Relaxed surfaces of ErLuCl6 (C2)

Miller indices refer to the conventional cell with roughly a = 6.7 Å, b = 11.6 Å, c = 6.3 Å, beta = 110.5°. A slab's termination, or an adsorbate's site, needn't be the most stable one. Unless it was free, the lattice is the bulk crystal's, which may come from another functional.

A (001) slab with CO added as an adsorbate (1 C, 12 Cl, 2 Er, 2 Lu and 1 O atoms), relaxed in r2SCAN+rVV10 with the first 8 atoms held:
18
Lattice="6.6769 0 0 -3.3232 5.7911 0 0 0 24.1553" pbc="T T F"
Cl 2.859 0.803 6.392
Cl -0.725 2.911 6.392
Cl 2.906 4.987 6.376
Er 5.013 0.966 7.855
Lu -1.657 4.827 7.853
Cl 0.481 0.797 9.331
Cl 4.052 2.914 9.296
Cl 0.48 4.949 9.299
Cl 1.774 3.051 12.323
Cl -1.603 4.694 12.349
Cl 4.854 0.984 12.351
Lu 3.897 2.902 13.791
Er 0.559 4.828 13.798
Cl 2.942 0.993 15.249
Cl -0.661 3.049 15.261
Cl 2.711 4.665 15.262
C 1.028 5.526 18.226
O 5.003 0.64 18.387

A (001) slab (12 Cl, 2 Er and 2 Lu atoms), relaxed in r2SCAN+rVV10 with the first 8 atoms held:
16
Lattice="6.6769 0 0 -3.3232 5.7911 0 0 0 24.1553" pbc="T T F"
Cl 2.859 0.803 6.392
Cl -0.725 2.911 6.392
Cl 2.906 4.987 6.376
Er 5.013 0.966 7.855
Lu -1.657 4.827 7.853
Cl 0.481 0.797 9.331
Cl 4.052 2.914 9.296
Cl 0.48 4.949 9.299
Cl 1.774 3.051 12.323
Cl -1.603 4.694 12.349
Cl 4.854 0.984 12.351
Lu 3.897 2.902 13.791
Er 0.559 4.828 13.798
Cl 2.942 0.993 15.249
Cl -0.661 3.049 15.261
Cl 2.711 4.665 15.262
